Relaxed structures from a DFT study of a vacancy of P in InP (F-43m)

They can include metastable forms and reference structures, such as a clean host or a free molecule. Learned potentials proposed many of the starting structures, and made any amorphous part.

A periodic cell (In128P127, charge +3), relaxed in DD-r2SCAN (10.3% exact exchange):
255
Lattice="-11.784 11.784 11.784 11.784 -11.784 11.784 11.784 11.784 -11.784" pbc="T T T"
P 10.311 13.254 -10.311
In 8.85 11.754 -8.85
P 7.364 7.365 -7.365
P 13.256 7.365 -7.365
P 10.314 10.304 -7.363
P 7.364 13.216 -7.365
In 5.893 5.898 -5.893
In 11.786 5.898 -5.891
In 8.836 8.833 -5.893
In 14.726 8.838 -5.897
In 5.878 11.754 -5.879
In 11.784 11.771 -5.89
In 8.827 14.665 -5.902
In 5.556 17.341 -5.556
P 7.362 4.427 -4.415
P 4.421 7.368 -4.421
P 10.308 7.363 -4.421
P 16.198 7.363 -4.426
P 7.366 10.304 -4.415
P 13.258 10.308 -4.417
P 4.418 13.254 -4.418
In 2.956 5.89 -2.956
In 14.729 5.891 -2.959
In 11.773 8.841 -2.956
In 5.89 2.96 -2.945
In 11.789 2.954 -2.939
In 8.837 5.898 -2.943
In 5.891 8.833 -2.943
In 2.939 11.776 -2.939
In 8.838 11.771 -2.945
In 5.879 14.681 -2.896
In 2.896 17.664 -2.896
P 1.473 1.473 -1.473
P 7.349 1.49 -1.456
P 13.257 1.474 -1.472
P 4.416 4.423 -1.471
P 10.307 4.418 -1.474
P 16.197 4.414 -1.479
P 13.24 7.35 -1.489
P 1.489 7.381 -1.489
P 7.364 7.365 -1.472
P 4.422 10.313 -1.474
P 10.312 10.308 -1.471
P 7.38 13.241 -1.456
P 1.472 13.257 -1.472
P 4.418 16.203 -1.469
P 1.456 19.165 -1.456
In 5.89 0.001 0.014
In 11.789 0.006 0.009
In 2.953 2.94 -0.006
In 14.728 2.945 -0.001
In 20.633 2.896 -0.049
In 8.84 2.957 0.011
In 0.049 5.88 -0.049
In 5.897 5.892 -0.002
In 11.769 5.891 0
In 2.959 8.84 0
In 8.831 8.839 -0.002
In 14.679 8.85 -0.049
In 0.001 11.786 -0.001
In 5.889 11.774 0.011
In 11.775 11.79 -0.006
In 2.939 14.724 0.009
In -0.011 17.674 0.011
In 5.878 17.663 0.03
In 0.005 23.56 -0.006
P 19.108 4.387 1.442
P 16.17 7.325 1.442
P -1.442 7.406 1.442
P 1.47 -1.471 1.477
P 7.362 -1.469 1.481
P 4.416 1.475 1.477
P 10.307 1.472 1.472
P 16.197 1.467 1.469
P 1.476 4.419 1.473
P 7.362 4.422 1.476
P 13.25 4.414 1.469
P 4.426 7.367 1.47
P 10.303 7.363 1.47
P 1.478 10.316 1.469
P 7.367 10.309 1.476
P 13.253 10.312 1.473
P -1.469 13.263 1.469
P 4.422 13.259 1.472
P 1.474 16.207 1.472
P -1.476 19.152 1.476
In -2.611 5.557 2.611
In 2.956 -0.01 2.944
In 14.729 -0.013 2.945
In 0.049 2.896 2.935
In 5.897 2.944 2.946
In 11.769 2.946 2.945
In 2.975 5.879 2.934
In 8.832 5.894 2.948
In 5.897 8.837 2.948
In 11.753 8.851 2.934
In 2.959 11.785 2.945
In 8.831 11.787 2.946
In 0 14.744 2.945
In -2.948 17.682 2.948
In 0.002 20.617 2.946
In 5.893 -2.947 2.952
In 11.786 -2.946 2.952
In 8.837 0.003 2.952
In 17.686 2.881 2.957
In 14.664 5.903 2.957
In 0.064 8.828 2.957
In -2.957 11.849 2.957
In 5.891 14.728 2.952
In 2.942 17.676 2.952
P 7.364 -4.419 4.42
P 13.256 -4.419 4.42
P 4.421 -1.475 4.422
P 10.308 -1.475 4.417
P 16.198 -1.48 4.418
P 1.489 1.457 4.435
P 7.364 1.473 4.419
P 13.24 1.457 4.404
P 4.426 4.416 4.421
P 10.303 4.416 4.418
P 16.171 4.388 4.379
P 1.513 7.365 4.419
P 7.364 7.365 4.419
P 13.215 7.365 4.419
P -1.442 10.343 4.379
P 4.426 10.315 4.418
P 10.303 10.315 4.421
P -4.42 13.298 4.419
P 1.489 13.274 4.404
P 7.364 13.257 4.42
P -1.47 16.211 4.417
P 4.421 16.206 4.417
P -1.442 4.387 4.46
In 14.726 -2.951 5.893
In 8.836 -2.947 5.887
In 5.891 0.003 5.887
In 11.773 -0.01 5.895
In 2.959 2.946 5.894
In 8.831 2.944 5.893
In 14.68 2.897 5.904
In 0.064 5.903 5.882
In 5.897 5.894 5.891
In 11.753 5.879 5.905
In 8.832 8.837 5.891
In 14.664 8.828 5.882
In 2.975 8.851 5.905
In -5.883 11.849 5.882
In 0.049 11.834 5.904
In 5.897 11.787 5.893
In 11.769 11.785 5.894
In 2.956 14.741 5.895
In 8.837 14.728 5.887
In -2.934 14.76 5.905
In -2.612 9.173 6.228
P 13.254 -7.361 7.367
P 10.314 -4.417 7.358
P 7.366 -1.469 7.358
P 13.258 -1.471 7.362
P -1.469 1.467 7.37
P 4.422 1.472 7.367
P 10.312 1.475 7.362
P -4.379 4.388 7.397
P 1.478 4.414 7.37
P 7.367 4.422 7.363
P 13.253 4.419 7.366
P -1.442 7.325 7.397
P -7.398 7.406 7.397
P 4.426 7.363 7.369
P 10.303 7.367 7.369
P -4.46 10.343 7.397
P 1.476 10.312 7.366
P 7.362 10.309 7.363
P -7.371 13.263 7.37
P -1.473 13.261 7.366
P 4.416 13.256 7.362
P 10.307 13.259 7.367
P 1.47 16.202 7.362
P 7.362 16.2 7.358
In 8.85 -5.905 8.809
In 5.878 -2.933 8.809
In 11.784 -2.944 8.825
In 2.939 0.006 8.83
In 8.839 0.001 8.825
In 0.001 2.945 8.84
In 11.775 2.94 8.845
In 5.889 2.957 8.828
In 2.959 5.891 8.839
In 8.831 5.892 8.841
In 5.897 8.839 8.841
In 11.769 8.84 8.839
In -8.84 11.786 8.84
In 2.953 11.79 8.845
In 8.84 11.774 8.828
In 5.89 14.73 8.825
In -2.957 5.903 8.903
In -5.883 8.828 8.903
In 0.049 8.85 8.888
In -2.935 11.834 8.888
P 10.311 -7.365 10.308
P 7.364 -4.419 10.271
P 4.418 -1.472 10.308
P 10.315 -1.468 10.305
P 1.472 1.474 10.311
P 7.38 1.49 10.295
P -1.469 4.414 10.318
P 4.422 4.418 10.313
P 10.312 4.423 10.31
P 1.489 7.35 10.328
P 7.364 7.365 10.311
P -7.371 10.316 10.318
P -1.473 10.312 10.315
P 4.416 10.308 10.31
P 10.307 10.313 10.313
P 7.349 13.241 10.295
P -4.42 7.365 10.352
In 5.901 -5.882 11.72
In 8.827 -2.956 11.72
In 5.879 0.05 11.735
In -2.946 2.946 11.798
In 2.939 2.954 11.778
In 8.839 2.96 11.784
In 0 5.891 11.798
In 5.891 5.898 11.782
In -8.839 8.84 11.798
In 2.956 8.841 11.795
In 8.837 8.833 11.782
In -2.934 8.851 11.814
In 5.89 11.771 11.784
P 7.405 -1.441 13.226
P -1.472 1.472 13.261
P 4.418 1.477 13.257
P -4.418 4.416 13.265
P 1.474 4.418 13.261
P 7.366 4.427 13.254
P -7.37 7.367 13.265
P -1.47 7.363 13.265
P 4.421 7.363 13.26
P 1.47 10.308 13.256
P 7.362 10.304 13.254
In 5.556 -2.61 14.395
In 2.895 0.05 14.719
In -0.012 2.957 14.728
In 5.878 2.976 14.718
In -2.948 5.894 14.736
In 2.942 5.898 14.73
In 5.893 8.833 14.732
P 4.386 -1.441 16.244
P 1.456 1.49 16.219
P -1.476 4.422 16.206
P 4.414 4.427 16.205
In 2.945 2.96 17.678
In -5.891 5.894 17.671
In 0.002 5.892 17.671
P 1.466 -1.468 19.154
In 0.005 2.94 20.615

A periodic cell (In128P127, charge +1), relaxed in DD-r2SCAN (10.3% exact exchange):
255
Lattice="-11.784 11.784 11.784 11.784 -11.784 11.784 11.784 11.784 -11.784" pbc="T T T"
P 10.302 10.309 -7.376
P 7.369 13.259 -7.372
In 5.896 5.89 -5.89
In 8.834 8.838 -5.894
In 14.72 8.829 -5.901
In 5.894 11.79 -5.893
In 11.78 11.773 -5.9
P 13.255 4.427 -4.422
P 4.418 7.362 -4.419
P 10.306 7.365 -4.422
P 7.363 10.313 -4.421
P 13.25 10.303 -4.424
P 4.418 13.259 -4.419
P 10.308 13.253 -4.429
P 4.418 19.146 -4.419
In 11.78 2.957 -2.951
In 17.669 2.951 -2.952
In 5.892 2.948 -2.948
In 8.833 5.894 -2.949
In 14.73 5.895 -2.946
In 5.887 8.842 -2.947
In 11.777 8.833 -2.946
In 2.943 11.79 -2.944
In 8.832 11.783 -2.944
In 5.889 14.732 -2.945
In 2.947 17.674 -2.941
P 1.466 1.475 -1.468
P 7.364 1.475 -1.474
P 13.248 1.497 -1.464
P 4.416 4.419 -1.474
P 10.306 4.425 -1.473
P 16.206 4.427 -1.472
P 1.474 7.365 -1.47
P 7.36 7.368 -1.474
P 13.256 7.368 -1.473
P 4.417 10.316 -1.473
P 10.309 10.312 -1.474
P 1.468 13.259 -1.466
P 7.363 13.259 -1.473
P 4.416 16.197 -1.466
In 11.785 0.01 -0.001
In 8.84 2.945 -0.005
In 20.618 2.946 -0.003
In 2.939 2.955 0.002
In 14.735 2.957 0.004
In 0.001 5.898 0.01
In 5.887 5.894 -0.006
In 11.787 5.891 -0.004
In 2.946 8.842 -0.003
In 8.83 8.842 -0.003
In 14.73 8.833 0.007
In 0.006 11.78 0.015
In 5.887 11.791 0.003
In 11.779 11.779 0.005
In 2.944 14.723 0.014
In 8.832 14.729 0.002
In 2.943 20.622 -0.003
P 7.363 -1.472 1.471
P 13.256 -1.465 1.472
P 4.408 1.469 1.47
P 10.308 1.477 1.475
P 16.207 1.459 1.452
P 1.48 4.433 1.491
P 7.362 4.421 1.472
P 13.257 4.425 1.478
P -1.419 7.378 1.528
P 4.42 7.368 1.473
P 10.316 7.376 1.467
P 1.486 10.306 1.491
P 7.365 10.319 1.474
P 4.414 13.243 1.495
P -1.472 13.26 1.475
P 1.465 16.207 1.471
P 4.415 19.149 1.469
P 1.461 22.093 1.464
In 11.791 -2.942 2.949
In 17.675 -2.942 2.949
In 2.937 -0.011 2.942
In 8.842 -0.005 2.942
In 14.734 0.007 2.944
In 20.615 -0.004 2.932
In 5.902 2.924 2.926
In 11.788 2.945 2.944
In 17.677 2.939 2.933
In -0.003 2.952 2.944
In -2.936 5.898 2.948
In 8.862 5.883 2.921
In 5.866 8.868 2.935
In 8.836 11.794 2.947
In 0.003 14.73 2.949
In 5.886 14.741 2.942
In 2.938 17.679 2.943
In -0.035 20.617 2.912
In 2.928 5.935 2.959
In 14.732 5.894 2.95
In 0.084 8.834 3.031
In 11.786 8.842 2.954
In -2.932 11.78 2.953
In 2.95 11.76 2.985
P 7.364 -4.416 4.419
P 13.261 -4.416 4.421
P 4.414 -1.481 4.413
P 10.312 -1.472 4.42
P 16.204 -1.468 4.419
P 1.469 1.472 4.416
P 7.363 1.467 4.421
P 13.258 1.475 4.419
P -1.456 4.433 4.427
P 4.391 4.408 4.412
P 10.312 4.421 4.422
P 16.205 4.413 4.413
P -4.417 7.365 4.421
P 7.391 7.408 4.393
P 13.258 7.368 4.423
P -1.456 10.306 4.433
P 10.309 10.319 4.419
P -4.413 13.259 4.414
P 1.48 13.259 4.426
P 7.373 13.281 4.41
P -1.476 16.207 4.411
P 4.415 16.211 4.418
P 1.451 19.156 4.398
P 4.425 10.282 4.477
P 1.621 7.416 4.567
In 6.092 5.721 5.691
In 5.891 -5.889 5.893
In 11.787 -5.89 5.895
In 8.844 -2.951 5.893
In 14.734 -2.942 5.894
In 5.899 -0.028 5.885
In 11.789 -0.001 5.891
In 2.956 2.904 5.903
In 8.858 2.924 5.882
In 14.732 2.948 5.892
In -2.945 2.955 5.886
In 0.012 5.935 5.875
In 11.789 5.894 5.896
In 17.674 5.89 5.888
In -2.949 8.842 5.893
In 8.849 8.868 5.917
In -5.891 11.79 5.89
In 0.038 11.76 5.897
In 5.91 11.807 5.874
In -2.933 14.723 5.891
In 2.952 14.735 5.898
In -0.003 17.679 5.885
In 3.241 8.742 6.188
P 1.465 4.408 7.338
P 7.366 -7.357 7.369
P 4.418 -4.415 7.365
P 10.314 -4.419 7.369
P 7.371 -1.481 7.37
P 13.258 -1.471 7.367
P 4.418 1.438 7.365
P 10.313 1.469 7.376
P -4.421 4.419 7.363
P 7.372 4.408 7.393
P 13.257 4.419 7.367
P -1.474 7.368 7.367
P 10.311 7.368 7.364
P -4.419 10.316 7.364
P 1.53 10.282 7.372
P 7.307 10.282 7.359
P -1.452 13.243 7.361
P 10.289 13.243 7.37
P -7.366 13.259 7.365
P 4.418 13.256 7.365
P -4.413 16.197 7.362
In 5.596 8.743 8.543
In 8.84 -5.889 8.845
In 14.725 -5.894 8.837
In 5.901 -2.955 8.848
In 11.787 -2.946 8.841
In 2.938 -0.027 8.846
In 8.841 -0.011 8.846
In -0.021 2.924 8.849
In 5.881 2.904 8.828
In 11.782 2.955 8.844
In -2.952 5.894 8.834
In -5.894 8.842 8.834
In 11.786 8.842 8.838
In -0.012 8.868 8.813
In -8.84 11.79 8.841
In -2.944 11.791 8.833
In 8.799 11.76 8.834
In 8.825 5.935 8.855
In 2.927 11.807 8.857
In 2.744 5.72 9.039
P 7.216 7.416 10.163
P 10.313 -7.361 10.319
P 7.386 -4.412 10.332
P 4.423 -1.481 10.318
P 10.319 -1.475 10.323
P 1.474 1.467 10.309
P 7.368 1.472 10.314
P -1.475 4.421 10.308
P 4.446 4.408 10.319
P 10.293 4.433 10.304
P -4.421 7.368 10.307
P 1.446 7.408 10.337
P 13.254 7.365 10.31
P -7.368 10.313 10.31
P -1.472 10.319 10.312
P 4.412 10.282 10.254
P 10.293 10.306 10.297
P 7.357 13.259 10.304
In 8.753 8.834 11.7
In 5.887 11.76 11.746
In 5.898 -5.889 11.787
In 8.872 -2.951 11.819
In 5.9 -0.011 11.788
In 2.935 2.923 11.805
In 8.84 2.952 11.787
In -5.895 5.894 11.78
In -0.026 5.883 11.809
In 5.909 5.935 11.772
In 11.773 5.898 11.782
In -2.95 8.842 11.777
In 2.97 8.868 11.796
In -5.891 11.783 11.779
In 11.769 11.78 11.777
P 7.357 4.433 13.24
P 10.256 7.378 13.202
P 7.351 10.306 13.24
P 10.309 -10.308 13.256
P 7.372 -7.361 13.26
P 4.422 -4.419 13.261
P 1.474 -1.472 13.259
P 7.376 -1.475 13.266
P -1.471 1.477 13.255
P 4.429 1.469 13.26
P -4.42 4.425 13.253
P 1.475 4.421 13.259
P -1.479 7.376 13.263
P 4.417 7.368 13.258
In 5.894 -2.946 14.734
In 2.944 -0.001 14.736
In -0.003 2.945 14.735
In 5.897 2.955 14.729
In -2.95 5.891 14.734
In 2.95 5.894 14.736
In 8.836 5.898 14.72
In -5.893 8.833 14.724
P 4.421 -1.471 16.205
P 1.472 1.475 16.205
P -1.469 4.425 16.204
P 4.42 4.419 16.204
P 7.363 7.365 16.2
In 2.947 -2.942 17.681
In -0.003 0.007 17.681
In 2.945 2.948 17.679
In -2.943 2.957 17.681
P 1.472 -1.468 19.15
P 1.466 4.413 19.152
In -0.014 2.939 20.624

A periodic cell (In128P127, charge -1), relaxed in DD-r2SCAN (10.3% exact exchange):
255
Lattice="-11.784 11.784 11.784 11.784 -11.784 11.784 11.784 11.784 -11.784" pbc="T T T"
In 11.78 8.843 -8.834
P 10.339 10.381 -7.394
P 13.209 7.346 -7.343
P 7.385 7.426 -7.349
In 17.666 5.896 -5.881
In 14.701 8.834 -5.893
In 8.875 8.916 -5.93
In 5.896 11.811 -5.887
In 6.283 6.008 -5.5
P 13.213 4.419 -4.419
P 4.434 7.426 -4.398
P 10.294 7.426 -4.439
P 16.188 7.373 -4.416
P 7.364 10.34 -4.419
In 8.445 6.008 -3.338
In 11.692 2.97 -2.953
In 3.037 5.868 -2.953
In 14.698 5.892 -2.964
In 11.767 8.863 -2.954
In 8.833 11.811 -2.95
In 5.853 8.916 -2.907
In 5.876 14.745 -2.931
P 4.651 4.321 -1.705
P 10.078 4.517 -1.705
P 13.209 1.492 -1.494
P 16.182 4.416 -1.494
P 1.519 7.346 -1.494
P 7.344 7.426 -1.488
P 13.224 7.367 -1.493
P 10.309 10.345 -1.474
P 7.366 13.283 -1.462
P 1.453 19.13 -1.454
P 4.389 10.381 -1.443
P 4.384 16.194 -1.438
In 3.09 2.959 -0.145
In 8.83 2.97 -0.091
In 5.899 5.868 -0.091
In 11.638 5.879 -0.145
In 0.022 0.009 -0.012
In 17.669 0.012 -0.007
In 14.692 2.953 -0.022
In 0.036 5.885 -0.022
In 17.666 5.88 -0.025
In 2.949 8.843 -0.003
In 14.706 8.829 -0.012
In 8.828 8.863 -0.016
In -0.013 11.793 0.023
In 5.884 11.826 0.023
In -0.024 17.669 0.038
In 5.879 17.665 0.018
In 2.942 20.605 0.004
In 2.886 14.746 0.059
P 4.439 1.471 1.442
P 10.288 1.492 1.427
P 1.563 4.397 1.383
P 7.364 4.419 1.43
P 13.166 4.441 1.383
P 4.44 7.346 1.427
P 16.183 7.342 1.445
P 10.29 7.367 1.442
P 13.26 -1.47 1.477
P 19.149 -1.447 1.473
P 16.183 1.492 1.454
P -1.455 7.346 1.454
P 1.468 10.308 1.477
P 7.363 10.337 1.474
P -1.494 13.255 1.505
P 4.399 13.28 1.502
P -1.496 19.13 1.52
P 4.399 19.13 1.493
P 1.382 16.181 1.564
In 2.957 0.009 2.924
In 8.839 0.004 2.918
In 14.726 0.017 2.943
In 20.628 0.042 2.924
In 5.909 2.946 2.915
In 0.058 2.961 2.888
In 11.76 2.953 2.909
In 17.663 2.957 2.929
In 2.968 5.885 2.909
In 8.819 5.892 2.915
In 14.67 5.876 2.888
In 0.003 8.821 2.943
In 5.89 8.834 2.918
In 11.771 8.829 2.924
In 11.806 -2.955 2.958
In 17.684 -2.921 2.963
In -2.956 11.759 2.963
In 2.922 11.793 2.958
In 8.844 11.796 2.954
In 5.882 14.742 2.972
In -2.954 17.652 3.038
In 2.908 17.669 2.969
In -0.146 14.743 3.091
P 7.365 -4.423 4.431
P 13.288 -4.417 4.44
P 4.405 -1.479 4.415
P 10.314 -1.467 4.406
P 16.203 -1.439 4.42
P 1.5 1.496 4.4
P 7.362 1.464 4.405
P 13.237 1.492 4.401
P 19.146 1.499 4.408
P -1.439 4.41 4.385
P 4.44 4.422 4.399
P 10.288 4.416 4.399
P 16.168 4.427 4.385
P 1.492 7.346 4.401
P 13.228 7.342 4.4
P 7.366 7.373 4.405
P -1.475 10.277 4.42
P 4.414 10.305 4.406
P 10.323 10.317 4.415
P 1.44 13.255 4.44
P 7.363 13.261 4.431
P 4.398 16.206 4.441
P -1.706 16.105 4.652
In 11.814 -5.892 5.91
In 8.845 -2.94 5.89
In 14.745 -2.921 5.901
In 0.021 0.042 5.885
In 5.888 -0.006 5.885
In 11.776 0.012 5.886
In 8.827 2.942 5.883
In -2.932 2.961 5.877
In 2.971 2.958 5.883
In 14.712 2.957 5.88
In 0.017 5.881 5.88
In 5.902 5.896 5.883
In 11.757 5.88 5.883
In 17.66 5.877 5.877
In -2.951 8.811 5.897
In 2.952 8.826 5.886
In 8.84 8.844 5.885
In 14.707 8.795 5.885
In -0.017 11.759 5.901
In 5.883 11.778 5.89
In 2.914 14.73 5.911
In -0.092 17.652 5.9
In -3.338 14.614 6.284
P 7.364 -7.365 7.365
P 13.299 -7.365 7.365
P 10.324 -4.411 7.363
P 7.364 -1.473 7.365
P 1.472 -1.447 7.365
P 13.256 -1.447 7.366
P -1.463 1.499 7.368
P 4.429 1.477 7.365
P 10.299 1.477 7.366
P 16.191 1.499 7.363
P -4.42 4.419 7.365
P 1.492 4.419 7.365
P 7.364 4.419 7.365
P 13.236 4.419 7.365
P -1.463 7.339 7.363
P 16.191 7.339 7.367
P 4.429 7.361 7.366
P 10.299 7.361 7.365
P -4.42 10.282 7.365
P 1.472 10.285 7.366
P 7.364 10.311 7.365
P 13.256 10.285 7.365
P -1.49 13.196 7.386
P 4.404 13.248 7.363
In -5.501 14.614 8.447
In 8.847 -5.888 8.828
In 5.883 -2.94 8.841
In 11.812 -2.95 8.84
In 2.952 0.012 8.845
In 8.84 -0.006 8.846
In 14.707 0.042 8.846
In 5.902 2.942 8.848
In 11.757 2.958 8.848
In 2.971 5.88 8.848
In 8.827 5.896 8.848
In -5.888 8.811 8.834
In 0.021 8.795 8.846
In 5.888 8.844 8.846
In 11.776 8.826 8.845
In -8.823 11.759 8.83
In 2.917 11.788 8.84
In 8.845 11.778 8.841
In 5.882 14.726 8.828
In 0.017 2.957 8.851
In -2.932 5.877 8.854
In 14.712 5.881 8.851
In -2.909 11.706 8.877
P 10.33 -7.362 10.29
P 7.363 -4.423 10.3
P 4.414 -1.467 10.325
P 10.323 -1.479 10.316
P 1.492 1.492 10.33
P 7.366 1.464 10.326
P 13.228 1.496 10.331
P -1.439 4.427 10.346
P 4.44 4.416 10.332
P 10.288 4.422 10.332
P -4.422 7.339 10.322
P 1.5 7.342 10.331
P 7.362 7.373 10.326
P -1.444 10.241 10.341
P -7.365 10.277 10.31
P 4.405 10.317 10.316
P 10.314 10.305 10.325
P -4.399 13.196 10.296
P -10.28 13.255 10.291
P 7.365 13.261 10.3
In 8.847 -8.826 11.759
In 8.844 -2.958 11.777
In 0.003 0.017 11.788
In 5.89 0.004 11.813
In 8.819 2.946 11.815
In -2.935 2.957 11.802
In 2.968 2.953 11.822
In 0.058 5.876 11.843
In 5.909 5.892 11.815
In -2.94 8.795 11.807
In 2.957 8.829 11.807
In 8.839 8.834 11.813
In -5.884 11.759 11.768
In -0.004 11.779 11.781
P 10.33 -10.288 13.229
P 7.364 -7.365 13.237
P 1.468 -1.47 13.254
P 7.363 -1.499 13.257
P -1.455 1.491 13.277
P 4.44 1.492 13.304
P -4.42 4.419 13.278
P 1.563 4.441 13.348
P 7.364 4.419 13.301
P -1.454 7.342 13.286
P 4.439 7.367 13.289
P -10.308 10.308 13.254
P -4.419 10.285 13.258
In 8.849 -5.903 14.713
In 5.884 -2.989 14.708
In 2.949 -0.006 14.734
In -5.899 8.826 14.738
In 0.036 2.953 14.753
In 5.899 2.97 14.822
In -2.937 5.88 14.756
In 3.09 5.879 14.875
P 7.366 -4.445 16.192
P 4.389 -1.543 16.174
P 7.344 1.412 16.219
P 1.519 1.492 16.225
P -1.454 4.416 16.225
P 4.651 4.517 16.436
In 5.853 -0.078 17.638
In 0.028 0.004 17.675
In -2.937 2.942 17.687
In 3.037 2.97 17.684
P 4.434 1.412 19.129
P -1.46 1.464 19.152
In 0.03 2.946 20.604
